Relaxed point defects in HfO2 (Pca21)

Each is one defect in a periodic cell, named by the atoms that it adds and removes. Nearby atoms may have rearranged, and its site needn't be the most stable one. Unless it was free, the lattice is the bulk crystal's, which may come from another functional.

Se in place of one Hf atom (Hf31O64Se, charge +1, atomic moments summing to 0.9 μB), loosely relaxed in HSE06:
96
Lattice="10.4936 0 0 5.2468 -10.0611 0 5.2468 0 -10.1195" pbc="T T T"
Hf 15.917 -8.889 -10.115
Hf 13.331 -6.132 -10.061
Hf 10.678 -3.868 -10.116
Hf 15.926 -3.849 -10.118
Hf 18.485 -6.219 -10.045
Se 10.863 -8.624 -9.914
O 14.565 -9.875 -8.855
O 19.82 -9.808 -8.913
O 11.937 -0.157 -8.863
O 6.695 -0.076 -8.869
O 11.903 -5.204 -8.82
O 17.155 -5.2 -8.832
O 9.275 -4.803 -8.837
O 14.529 -4.838 -8.844
O 11.176 -7.847 -8.391
O 16.457 -7.85 -8.326
O 8.575 -7.16 -8.261
O 13.818 -7.196 -8.291
O 5.969 -2.817 -8.332
O 11.215 -2.838 -8.346
O 8.566 -2.138 -8.302
O 13.837 -2.13 -8.301
Hf 18.185 -8.86 -7.583
Hf 7.685 -3.819 -7.57
Hf 12.938 -3.818 -7.556
Hf 10.342 -1.176 -7.592
Hf 5.086 -1.145 -7.607
Hf 13.037 -8.903 -7.538
Hf 15.566 -6.197 -7.548
Hf 10.268 -6.095 -7.524
O 9.09 -9.863 -6.357
O 14.35 -9.878 -6.325
O 6.437 -5.199 -6.307
O 11.678 -5.172 -6.292
O 9.056 -4.84 -6.31
O 14.302 -4.846 -6.308
O 6.476 -0.166 -6.348
O 11.71 -0.17 -6.34
O 7.156 -7.878 -5.779
O 12.391 -7.855 -5.83
O 9.782 -7.203 -5.785
O 15.025 -7.214 -5.772
O 7.153 -2.847 -5.783
O 12.401 -2.83 -5.789
O 4.549 -2.165 -5.811
O 9.794 -2.183 -5.808
Hf 10.675 -8.885 -5.059
Hf 13.307 -1.169 -5.076
Hf 15.926 -8.896 -5.045
Hf 8.043 -6.22 -5.027
Hf 13.289 -6.202 -5.027
Hf 5.415 -3.839 -5.049
Hf 10.669 -3.824 -4.994
Hf 8.066 -1.192 -5.045
O 9.279 -9.883 -3.806
O 14.544 -9.887 -3.826
O 6.654 -5.233 -3.777
O 11.931 -5.214 -3.769
O 9.295 -4.883 -3.783
O 14.553 -4.858 -3.783
O 6.661 -0.199 -3.812
O 11.922 -0.187 -3.828
O 11.199 -7.88 -3.28
O 5.963 -2.867 -3.252
O 3.338 -2.2 -3.282
O 8.603 -2.232 -3.307
O 5.971 -7.909 -3.217
O 8.556 -7.231 -3.222
O 13.86 -7.227 -3.229
O 11.22 -2.864 -3.218
Hf 5.109 -6.205 -2.56
Hf 7.691 -8.966 -2.546
Hf 12.939 -8.917 -2.534
Hf 10.311 -6.226 -2.512
Hf 7.706 -3.86 -2.526
Hf 12.952 -3.871 -2.497
Hf 5.069 -1.189 -2.533
Hf 10.303 -1.153 -2.479
O 14.171 -10.042 -1.39
O 9.072 -9.888 -1.267
O 9.083 -4.838 -1.25
O 1.27 -0.252 -1.307
O 6.387 -0.178 -1.265
O 6.475 -5.27 -1.24
O 11.686 -5.238 -1.241
O 3.844 -4.998 -1.244
O 4.51 -2.225 -0.756
O 12.425 -7.881 -0.728
O 9.718 -7.231 -0.722
O 1.942 -2.895 -0.702
O 7.152 -2.866 -0.744
O 9.786 -2.201 -0.717
O 7.103 -7.975 -0.543
O 4.665 -7.327 -0.543
Hf 2.792 -1.172 -0.012
Hf 8.037 -1.171 -0.021

Se in place of one Hf atom (Hf31O64Se), relaxed in HSE06:
96
Lattice="10.4936 0 0 5.2468 -10.0611 0 5.2468 0 -10.1195" pbc="T T T"
Hf 18.49 -6.201 -10.062
Hf 13.34 -6.138 -10.074
Hf 15.929 -3.848 -10.106
Hf 13.305 -1.152 -10.113
Se 10.822 -8.516 -10.028
O 14.542 -9.882 -8.863
O 11.871 -0.199 -8.88
O 19.678 -9.885 -8.812
O 11.906 -5.216 -8.834
O 17.153 -5.218 -8.835
O 14.538 -4.873 -8.848
O 9.275 -4.815 -8.85
O 6.713 -0.2 -8.812
O 11.178 -7.835 -8.45
O 16.456 -7.877 -8.329
O 8.569 -7.172 -8.275
O 13.814 -7.229 -8.314
O 11.206 -2.865 -8.334
O 5.952 -2.847 -8.314
O 8.586 -2.178 -8.298
O 13.837 -2.212 -8.321
Hf 12.997 -8.951 -7.575
Hf 18.197 -8.914 -7.614
Hf 15.564 -6.229 -7.555
Hf 7.674 -3.823 -7.579
Hf 12.938 -3.843 -7.562
Hf 10.326 -1.191 -7.609
Hf 5.064 -1.124 -7.637
Hf 10.259 -6.114 -7.541
O 11.712 -0.188 -6.362
O 9.091 -9.863 -6.306
O 14.338 -9.89 -6.339
O 6.428 -5.212 -6.311
O 11.667 -5.193 -6.295
O 14.294 -4.87 -6.317
O 9.051 -4.85 -6.318
O 6.453 -0.169 -6.327
O 7.159 -7.887 -5.781
O 12.385 -7.864 -5.846
O 9.785 -7.208 -5.796
O 15.023 -7.223 -5.772
O 7.163 -2.859 -5.778
O 12.405 -2.85 -5.786
O 4.544 -2.181 -5.814
O 9.799 -2.184 -5.798
Hf 10.672 -8.891 -5.058
Hf 15.937 -8.906 -5.064
Hf 5.414 -3.84 -5.064
Hf 13.316 -1.188 -5.076
Hf 8.042 -6.236 -5.038
Hf 13.283 -6.22 -5.037
Hf 10.671 -3.831 -5.003
Hf 8.067 -1.194 -5.047
O 11.925 -0.176 -3.869
O 9.29 -9.897 -3.787
O 14.55 -9.886 -3.83
O 6.663 -5.233 -3.784
O 11.935 -5.215 -3.774
O 9.298 -4.882 -3.789
O 14.555 -4.856 -3.8
O 6.672 -0.198 -3.806
O 11.21 -7.879 -3.28
O 5.963 -2.867 -3.26
O 3.342 -2.202 -3.278
O 8.605 -2.226 -3.304
O 5.968 -7.91 -3.217
O 8.572 -7.238 -3.239
O 13.858 -7.221 -3.229
O 11.216 -2.864 -3.223
Hf 7.7 -8.987 -2.559
Hf 5.111 -6.186 -2.573
Hf 12.951 -8.919 -2.532
Hf 10.314 -6.227 -2.519
Hf 12.951 -3.863 -2.497
Hf 7.705 -3.85 -2.524
Hf 5.079 -1.191 -2.52
Hf 10.325 -1.148 -2.474
O 14.209 -10.017 -1.378
O 1.389 -0.365 -1.39
O 9.109 -9.853 -1.257
O 6.476 -5.244 -1.255
O 3.838 -4.946 -1.268
O 9.086 -4.832 -1.257
O 6.415 -0.173 -1.276
O 11.686 -5.243 -1.247
O 4.523 -2.207 -0.753
O 12.441 -7.885 -0.724
O 9.742 -7.215 -0.726
O 1.956 -2.934 -0.674
O 7.157 -2.857 -0.744
O 9.805 -2.192 -0.715
O 7.106 -7.923 -0.629
O 4.658 -7.18 -0.567
Hf 10.667 -8.898 -0.005
Hf 5.433 -3.857 -0.002
Hf 2.773 -1.162 -0.015

Se in place of one Hf atom (Hf31O64Se, charge -1, atomic moments summing to 0.8 μB), relaxed in HSE06:
96
Lattice="10.4936 0 0 5.2468 -10.0611 0 5.2468 0 -10.1195" pbc="T T T"
Hf 18.496 -6.188 -10.078
Hf 13.334 -6.143 -10.079
Hf 10.663 -3.863 -10.118
Hf 15.926 -3.842 -10.103
Hf 13.286 -1.164 -10.118
O 14.533 -9.888 -8.882
O 14.535 -4.871 -8.857
O 9.269 -4.831 -8.866
O 11.856 -0.207 -8.889
O 19.651 -9.921 -8.843
O 11.903 -5.235 -8.843
O 17.151 -5.225 -8.839
O 6.702 -0.214 -8.822
O 16.464 -7.886 -8.326
O 8.593 -7.195 -8.309
O 13.84 -7.225 -8.324
O 5.956 -2.855 -8.311
O 11.205 -2.872 -8.33
O 8.593 -2.188 -8.302
O 13.843 -2.229 -8.325
O 11.253 -7.854 -7.868
Hf 5.081 -1.104 -7.664
Hf 12.939 -8.914 -7.567
Hf 18.21 -8.921 -7.64
Hf 15.569 -6.229 -7.567
Hf 12.937 -3.854 -7.57
Hf 7.693 -3.841 -7.581
Hf 10.316 -1.181 -7.616
Hf 10.292 -6.181 -7.515
O 11.736 -0.197 -6.379
O 14.366 -9.887 -6.346
O 9.116 -9.849 -6.334
O 6.442 -5.211 -6.322
O 11.699 -5.214 -6.282
O 14.317 -4.856 -6.333
O 9.057 -4.843 -6.305
O 6.481 -0.215 -6.316
O 7.179 -7.891 -5.794
O 15.054 -7.197 -5.771
O 7.173 -2.863 -5.777
O 12.409 -2.858 -5.785
O 4.546 -2.168 -5.818
O 9.803 -2.184 -5.798
O 9.793 -7.163 -5.676
O 12.503 -7.959 -5.605
Hf 10.7 -8.88 -5.078
Hf 15.936 -8.907 -5.092
Hf 5.422 -3.828 -5.083
Hf 8.067 -1.175 -5.065
Hf 13.322 -1.18 -5.099
Hf 8.037 -6.227 -5.032
Hf 13.299 -6.209 -5.025
Hf 10.665 -3.845 -5.018
O 11.915 -0.172 -3.89
O 9.283 -9.883 -3.81
O 14.548 -9.874 -3.839
O 6.658 -5.211 -3.793
O 11.925 -5.217 -3.767
O 9.289 -4.866 -3.78
O 14.546 -4.835 -3.816
O 6.659 -0.211 -3.8
O 5.952 -2.86 -3.262
O 3.331 -2.187 -3.284
O 8.596 -2.218 -3.307
O 5.964 -7.899 -3.248
O 11.17 -7.903 -3.223
O 8.543 -7.213 -3.203
O 13.849 -7.19 -3.206
O 11.204 -2.864 -3.231
Hf 7.698 -8.982 -2.584
Hf 12.932 -8.902 -2.553
Hf 5.105 -6.169 -2.598
Hf 10.302 -6.223 -2.519
Hf 7.698 -3.843 -2.528
Hf 12.94 -3.848 -2.503
Hf 5.073 -1.177 -2.531
Hf 10.311 -1.152 -2.493
O 14.169 -10.044 -1.406
O 1.404 -0.394 -1.418
O 9.102 -9.84 -1.273
O 6.463 -5.238 -1.263
O 3.834 -4.91 -1.283
O 9.077 -4.829 -1.257
O 6.4 -0.171 -1.276
O 11.682 -5.24 -1.247
O 4.524 -2.199 -0.754
O 7.098 -7.912 -0.665
O 12.442 -7.891 -0.715
O 4.614 -7.16 -0.701
O 9.744 -7.206 -0.716
O 1.953 -2.932 -0.672
O 7.15 -2.866 -0.744
O 9.803 -2.191 -0.721
Se 5.512 -8.544 -0.118
Hf 10.657 -8.897 -0.009
Hf 2.774 -1.151 -0.013

Se in place of one Hf atom (Hf31O64Se, charge -2), relaxed in HSE06:
96
Lattice="10.4936 0 0 5.2468 -10.0611 0 5.2468 0 -10.1195" pbc="T T T"
Se 10.829 -8.312 -10.089
Hf 18.509 -6.165 -10.114
Hf 13.286 -6.148 -10.1
Hf 15.915 -3.835 -10.101
O 14.535 -9.886 -8.897
O 19.639 -9.912 -8.85
O 14.521 -4.879 -8.86
O 9.262 -4.84 -8.875
O 11.849 -0.204 -8.903
O 11.881 -5.251 -8.82
O 17.145 -5.22 -8.846
O 6.705 -0.155 -8.823
O 16.434 -7.884 -8.318
O 8.601 -7.204 -8.316
O 13.727 -7.231 -8.301
O 11.198 -2.874 -8.329
O 5.957 -2.839 -8.314
O 8.584 -2.186 -8.317
O 13.843 -2.231 -8.332
Hf 18.203 -8.93 -7.656
Hf 5.075 -1.081 -7.675
Hf 15.551 -6.218 -7.577
Hf 12.934 -3.857 -7.577
Hf 7.699 -3.848 -7.596
Hf 10.31 -1.181 -7.634
Hf 12.928 -8.937 -7.51
Hf 10.292 -6.266 -7.48
O 11.086 -8.095 -7.275
O 9.103 -9.86 -6.352
O 14.372 -9.897 -6.363
O 11.73 -0.197 -6.398
O 11.71 -5.25 -6.278
O 6.43 -5.216 -6.335
O 9.069 -4.87 -6.342
O 14.32 -4.843 -6.34
O 6.528 -0.315 -6.299
O 7.191 -7.89 -5.808
O 15.064 -7.18 -5.79
O 7.197 -2.904 -5.763
O 12.406 -2.865 -5.792
O 4.544 -2.164 -5.827
O 9.797 -2.194 -5.813
O 9.766 -7.075 -5.536
O 12.634 -8.026 -5.439
Hf 10.738 -8.824 -5.171
Hf 15.935 -8.897 -5.109
Hf 5.42 -3.813 -5.09
Hf 8.062 -1.185 -5.057
Hf 13.322 -1.168 -5.107
Hf 8.003 -6.21 -5.013
Hf 13.307 -6.194 -5.009
Hf 10.663 -3.852 -5.028
O 14.549 -9.859 -3.858
O 11.902 -0.158 -3.917
O 9.28 -9.853 -3.848
O 6.643 -5.177 -3.786
O 11.913 -5.196 -3.77
O 9.268 -4.826 -3.784
O 14.539 -4.818 -3.827
O 6.649 -0.196 -3.805
O 5.953 -7.867 -3.305
O 5.942 -2.83 -3.271
O 3.326 -2.163 -3.296
O 8.585 -2.199 -3.295
O 11.153 -7.885 -3.209
O 8.511 -7.168 -3.166
O 13.84 -7.142 -3.188
O 11.188 -2.839 -3.249
Hf 7.683 -8.966 -2.604
Hf 12.926 -8.878 -2.579
Hf 5.089 -6.158 -2.592
Hf 5.071 -1.129 -2.56
Hf 10.281 -6.215 -2.527
Hf 7.687 -3.816 -2.523
Hf 12.919 -3.811 -2.512
Hf 10.313 -1.114 -2.485
O 1.438 -0.408 -1.458
O 14.144 -10.045 -1.442
O 9.111 -9.806 -1.293
O 6.445 -5.206 -1.253
O 11.673 -5.219 -1.256
O 3.816 -4.832 -1.299
O 9.055 -4.814 -1.254
O 6.396 -0.154 -1.288
O 7.147 -7.858 -0.799
O 4.553 -7.085 -0.776
O 4.516 -2.165 -0.757
O 12.431 -7.879 -0.711
O 9.756 -7.168 -0.685
O 1.936 -2.915 -0.673
O 7.139 -2.846 -0.736
O 9.803 -2.179 -0.722
Hf 10.654 -8.88 -0.027
Hf 5.388 -3.844 0
Hf 2.766 -1.118 -0.034
Hf 8.047 -1.138 -0.017

Se in place of one Hf atom (Hf31O64Se, charge -3, atomic moments summing to 0.8 μB), loosely relaxed in HSE06:
96
Lattice="10.4936 0 0 5.2468 -10.0611 0 5.2468 0 -10.1195" pbc="T T T"
Hf 13.246 -6.192 -10.105
Hf 10.641 -3.813 -10.104
Hf 15.902 -3.85 -10.088
Hf 13.305 -1.132 -10.115
Se 10.713 -7.894 -9.656
O 14.51 -9.885 -8.881
O 17.153 -5.225 -8.854
O 9.279 -4.857 -8.885
O 11.827 -0.209 -8.895
O 19.599 -9.963 -8.783
O 11.94 -5.14 -8.825
O 14.555 -4.895 -8.848
O 6.731 -0.304 -8.731
O 13.869 -2.264 -8.351
O 16.407 -7.912 -8.304
O 13.718 -7.251 -8.317
O 8.503 -7.173 -8.26
O 5.951 -2.878 -8.288
O 11.215 -2.846 -8.305
O 8.615 -2.224 -8.32
Hf 18.193 -8.937 -7.634
Hf 15.555 -6.229 -7.585
Hf 7.697 -3.857 -7.596
Hf 12.965 -3.85 -7.566
Hf 10.306 -1.184 -7.624
Hf 5.084 -1.101 -7.648
Hf 12.943 -8.979 -7.523
O 11.094 -8.135 -7.481
Hf 10.31 -6.235 -7.539
O 11.734 -0.212 -6.381
O 9.107 -9.86 -6.312
O 14.362 -9.917 -6.339
O 6.436 -5.23 -6.336
O 11.715 -5.249 -6.292
O 9.082 -4.853 -6.346
O 14.331 -4.857 -6.33
O 6.506 -0.298 -6.243
O 7.189 -7.9 -5.809
O 15.047 -7.208 -5.811
O 7.201 -2.898 -5.769
O 12.422 -2.865 -5.766
O 4.541 -2.186 -5.816
O 9.806 -2.193 -5.793
O 9.796 -7.114 -5.643
O 12.575 -7.994 -5.535
Hf 15.946 -8.903 -5.104
Hf 10.724 -8.85 -5.13
Hf 5.435 -3.835 -5.081
Hf 13.327 -1.166 -5.07
Hf 8.047 -6.224 -5.042
Hf 13.309 -6.206 -5.024
Hf 10.678 -3.853 -5.028
Hf 8.065 -1.193 -5.026
O 11.907 -0.166 -3.886
O 9.322 -9.88 -3.828
O 14.562 -9.859 -3.833
O 6.688 -5.183 -3.79
O 11.931 -5.193 -3.774
O 9.296 -4.831 -3.79
O 14.565 -4.832 -3.819
O 6.687 -0.182 -3.768
O 5.965 -7.85 -3.377
O 8.602 -7.207 -3.288
O 5.951 -2.82 -3.286
O 3.333 -2.164 -3.267
O 8.591 -2.199 -3.277
O 11.19 -7.878 -3.22
O 13.839 -7.156 -3.234
O 11.195 -2.835 -3.239
Hf 7.678 -8.911 -2.559
Hf 5.114 -6.189 -2.581
Hf 12.96 -8.872 -2.534
Hf 10.292 -6.221 -2.522
Hf 7.688 -3.821 -2.512
Hf 12.926 -3.816 -2.505
Hf 5.087 -1.132 -2.534
Hf 10.335 -1.105 -2.46
O 14.18 -10.034 -1.398
O 1.394 -0.331 -1.396
O 9.113 -9.807 -1.28
O 11.68 -5.208 -1.258
O 6.389 -5.144 -1.255
O 3.799 -4.812 -1.285
O 9.034 -4.832 -1.26
O 6.408 -0.14 -1.273
O 7.276 -7.683 -1.038
O 4.471 -7.167 -0.898
O 12.421 -7.876 -0.7
O 9.822 -7.147 -0.681
O 1.923 -2.893 -0.674
O 7.134 -2.814 -0.746
O 9.801 -2.193 -0.717
O 4.518 -2.146 -0.743
Hf 10.643 -8.877 -0.018
Hf 13.259 -6.162 -0.01
Hf 2.739 -1.108 -0.027

Se in place of one Hf atom (Hf31O64Se, charge -4), loosely relaxed in HSE06:
96
Lattice="10.4936 0 0 5.2468 -10.0611 0 5.2468 0 -10.1195" pbc="T T T"
Hf 15.851 -8.892 -10.112
Hf 15.898 -3.871 -10.085
Hf 10.612 -3.781 -10.092
Hf 13.302 -1.133 -10.093
Hf 13.203 -6.237 -10.018
Se 11.335 -8.014 -9.633
O 14.476 -9.889 -8.868
O 9.287 -4.876 -8.866
O 14.522 -4.883 -8.859
O 11.825 -0.206 -8.884
O 19.631 -9.965 -8.789
O 17.144 -5.237 -8.844
O 11.918 -5.117 -8.801
O 6.73 -0.469 -8.648
O 16.423 -7.916 -8.296
O 8.574 -7.198 -8.323
O 5.918 -2.933 -8.262
O 11.226 -2.827 -8.285
O 8.64 -2.271 -8.35
O 13.861 -2.25 -8.324
O 13.806 -7.174 -8.191
Hf 18.224 -8.934 -7.65
Hf 12.904 -8.947 -7.57
O 11.034 -8.116 -7.635
Hf 15.584 -6.215 -7.589
Hf 7.678 -3.858 -7.586
Hf 12.964 -3.843 -7.556
Hf 10.289 -1.186 -7.608
Hf 5.08 -1.125 -7.614
Hf 10.301 -6.211 -7.547
O 14.333 -9.91 -6.353
O 11.739 -0.221 -6.388
O 9.107 -9.862 -6.3
O 6.46 -5.228 -6.303
O 11.705 -5.223 -6.299
O 9.079 -4.864 -6.339
O 14.36 -4.823 -6.322
O 6.479 -0.242 -6.206
O 7.218 -7.897 -5.852
O 15.076 -7.202 -5.833
O 7.199 -2.864 -5.781
O 12.432 -2.863 -5.751
O 4.554 -2.19 -5.781
O 9.808 -2.192 -5.792
O 12.513 -7.932 -5.656
O 9.813 -7.129 -5.676
Hf 15.936 -8.907 -5.149
Hf 10.737 -8.841 -5.063
Hf 13.337 -6.201 -5.068
Hf 13.341 -1.175 -5.066
Hf 8.047 -6.233 -5.038
Hf 5.453 -3.849 -5.04
Hf 10.686 -3.85 -5.016
Hf 8.061 -1.16 -4.999
O 11.946 -0.164 -3.894
O 9.345 -9.888 -3.81
O 14.633 -9.911 -3.85
O 6.748 -5.154 -3.779
O 11.968 -5.185 -3.786
O 9.335 -4.861 -3.784
O 14.607 -4.863 -3.778
O 6.749 -0.114 -3.722
O 5.977 -7.852 -3.493
O 13.863 -7.233 -3.42
O 8.622 -7.244 -3.31
O 5.967 -2.781 -3.282
O 3.341 -2.17 -3.253
O 8.601 -2.225 -3.281
O 11.212 -7.845 -3.206
O 11.208 -2.837 -3.237
Hf 7.648 -8.913 -2.594
Hf 5.123 -6.304 -2.496
Hf 10.272 -6.217 -2.493
Hf 7.683 -3.825 -2.475
Hf 12.951 -3.835 -2.503
Hf 5.104 -1.118 -2.515
Hf 10.329 -1.13 -2.46
Hf 13.008 -8.757 -2.414
O 1.367 -0.303 -1.389
O 8.91 -0.012 -1.406
O 9.058 -9.776 -1.273
O 6.988 -7.501 -1.276
O 11.669 -5.22 -1.26
O 9.017 -4.85 -1.258
O 6.333 -5.077 -1.24
O 3.797 -4.751 -1.228
O 6.379 -0.131 -1.24
O 14.631 -7.259 -1.107
O 12.273 -7.854 -0.672
O 9.682 -7.196 -0.669
O 1.902 -2.882 -0.678
O 7.118 -2.791 -0.727
O 9.786 -2.215 -0.709
O 4.508 -2.104 -0.736
Hf 13.32 -6.205 -0.015
Hf 2.714 -1.116 -0.025
